Relaxed surfaces of CsCu3S2 (C2/m)

Miller indices refer to the conventional cell with roughly a = 14.8 Å, b = 3.9 Å, c = 8.8 Å, beta = 111.0°. A slab's termination, or an adsorbate's site, needn't be the most stable one. Unless it was free, the lattice is the bulk crystal's, which may come from another functional.

A (20-1) slab (4 Cs, 12 Cu and 8 S atoms), relaxed in r2SCAN with the first 10 atoms held:
24
Lattice="3.9116 0 0 1.9558 9.2485 0 0 0 28.7127" pbc="T T F"
S 1.956 1.713 12.43
Cs 1.956 8.069 12.622
Cu 3.912 2.86 12.955
S 3.912 5.174 13.001
Cu 1.956 4.296 14.006
Cu 1.956 1.609 14.707
S 3.912 0.731 15.711
Cu 3.912 3.044 15.758
Cs 3.912 7.084 16.091
S 1.956 4.192 16.283
Cu 3.912 4.583 8.762
S 1.956 3.681 8.931
Cs 3.912 0.91 9.301
Cu 1.956 6.092 9.328
S 3.912 7.287 9.453
Cu 3.912 5.649 10.938
Cu 1.956 3.717 11.203
Cu 1.956 2.188 17.51
Cu 3.912 0.256 17.775
S 1.956 7.866 19.26
Cs 3.912 4.994 19.411
Cu 3.912 9.061 19.384
S 1.956 2.223 19.782
Cu 3.912 1.322 19.951

A (310) slab (8 Cs, 24 Cu and 16 S atoms), relaxed in r2SCAN with the first 18 atoms held:
48
Lattice="8.7939 0 0 2.5841 9.0222 0 0 0 27.8488" pbc="T T F"
S 6.657 1.557 12.195
Cs 2.247 7.581 12.187
S 3.91 4.486 12.262
S 7.468 7.081 12.615
S 2.137 0.987 12.682
Cs 9.131 3.985 12.69
Cu 5.039 0.337 13.239
Cu 5.497 3.207 13.357
Cu 6.025 5.795 13.716
Cu 5.353 8.315 14.133
Cu 3.297 1.881 14.492
Cu 3.755 4.751 14.61
Cs 8.457 1.102 15.159
S 6.657 4.1 15.166
S 3.91 7.029 15.234
S 4.884 0.602 15.587
S 2.137 3.531 15.654
Cs 9.131 6.529 15.662
Cs 8.958 1.018 8.593
Cs 1.999 5.31 8.551
Cu 5.283 2.964 8.74
S 8.65 8.185 8.795
S 3.325 2.147 8.925
S 7.216 3.912 9.042
Cu 6.065 5.697 9.093
Cu 6.421 8.983 9.053
S 4.789 7.404 9.571
Cu 5.771 0.716 10.391
Cu 7.717 7.173 10.457
Cu 5.992 3.451 10.97
Cu 3.58 2.076 11.198
Cu 5.269 5.952 11.349
Cu 5.816 8.462 11.503
Cu 5.562 5.648 16.346
Cu 6.109 8.158 16.499
Cu 5.214 3.012 16.651
Cu 2.802 1.636 16.878
Cu 3.661 6.937 17.392
Cu 3.022 4.372 17.458
S 6.589 6.706 18.277
S 1.578 1.176 18.807
Cu 4.957 5.127 18.796
Cu 5.313 8.413 18.756
S 5.469 2.941 18.924
Cu 3.511 2.124 19.109
S 2.728 5.925 19.054
Cs 8.63 4.069 19.256
Cs 9.379 8.8 19.298

A (001) slab (4 Cs, 12 Cu and 8 S atoms), relaxed in r2SCAN:
24
Lattice="3.9116 0 0 -1.9558 7.3248 0 0 0 32.1292" pbc="T T F"
Cs 0 5.058 8.458
S 1.956 2.718 9.915
S 1.956 6.666 10.643
Cu 1.956 0.674 10.906
Cu 0 2.734 11.201
Cu 1.956 4.544 11.375
Cu 0 5.893 12.547
Cu 0 0.392 12.696
Cu 1.956 2.473 12.976
S 0 3.783 13.277
S 1.956 0.416 13.955
Cs 1.956 5.425 15.695
Cs 0 1.899 16.434
S 0 6.909 18.174
S 1.956 3.542 18.852
Cu 0 4.852 19.153
Cu 1.956 6.933 19.433
Cu 1.956 1.432 19.582
Cu 0 2.78 20.755
Cu 1.956 4.591 20.928
Cu 0 6.651 21.223
S 0 0.659 21.486
S 0 4.607 22.214
Cs 1.956 2.267 23.672

A (40-1) slab (6 Cs, 18 Cu and 12 S atoms), relaxed in r2SCAN:
36
Lattice="3.9116 0 0 1.9558 16.4949 0 0 0 26.7508" pbc="T T F"
S 3.912 4.421 8.271
S 1.956 11.202 8.326
Cs 3.912 7.901 8.988
Cs 1.956 1.51 9.098
Cu 3.912 11.61 9.143
Cu 1.956 13.235 9.216
Cu 1.956 5.009 9.261
Cu 3.912 4.101 10.459
S 1.956 14.8 10.711
Cu 1.956 11.449 10.869
Cu 3.912 13.468 10.98
S 1.956 6.199 11.292
S 3.912 11.351 12.035
S 3.912 2.616 12.056
Cu 1.956 3.979 12.12
Cu 3.912 5.747 12.494
Cu 1.956 13.427 12.621
Cs 1.956 0.153 13.187
Cs 1.956 8.841 13.564
Cu 3.912 12.062 14.13
Cu 3.912 3.247 14.256
Cu 1.956 5.015 14.63
S 3.912 6.378 14.694
S 1.956 14.137 14.715
S 1.956 2.794 15.459
Cu 1.956 12.02 15.771
Cu 3.912 14.039 15.882
S 3.912 10.688 16.04
Cu 3.912 4.893 16.292
Cu 1.956 3.984 17.49
Cu 3.912 12.254 17.535
Cu 1.956 13.878 17.608
Cs 1.956 7.484 17.653
Cs 3.912 1.092 17.763
S 3.912 14.286 18.424
S 3.912 4.573 18.48

A (111) slab (8 Cs, 24 Cu and 16 S atoms), relaxed in r2SCAN with the first 14 atoms held:
48
Lattice="7.5814 0 0 -1.9883 9.417 0 0 0 28.8188" pbc="T T F"
Cu -0.335 3.008 12.679
Cu 4.919 4.571 12.838
S 6.687 0.994 13.704
Cu 4.684 2.082 13.697
Cs 2.753 7.508 13.81
S 0.646 4.697 13.919
Cu 2.668 3.777 14.024
Cu 0.907 1.965 14.794
S 2.929 1.044 14.9
Cs -1.167 7.651 15.009
Cu 6.472 3.659 15.121
S 4.469 4.747 15.115
Cu 6.237 1.17 15.981
Cu 3.91 2.733 16.14
Cs 1.94 3.112 7.446
S 5.349 5.07 7.591
Cu 6.028 7.124 7.672
S -0.7 9.081 7.895
Cu 3.794 6.16 8.583
Cu 0.614 7.606 8.776
Cs 5.695 0.82 9.149
Cu 6.06 5.541 9.714
S 2.364 7.064 9.934
Cu 1.053 5.358 10.061
S -0.009 3.43 10.375
Cu 3.634 5.187 10.831
Cs 1.692 0.084 11.468
Cu 1.888 3.525 11.533
S 3.95 2.915 11.568
S 5.404 6.563 11.655
Cu -0.381 5.433 12.118
Cu 3.956 0.309 16.701
S 3.764 8.595 17.164
Cu 1.687 2.217 17.286
S -0.375 2.826 17.25
Cs 1.883 5.658 17.351
Cu -0.059 0.554 17.987
S 3.584 2.312 18.444
Cu 2.522 0.383 18.758
S -0.778 8.094 18.885
Cu 5.096 0.201 19.105
Cs 5.461 4.921 19.67
Cu 0.972 7.552 20.043
Cu 5.373 8.998 20.236
S 2.287 6.077 20.924
Cu 3.14 8.035 21.147
S 5.807 0.671 21.228
Cs 1.635 2.63 21.373
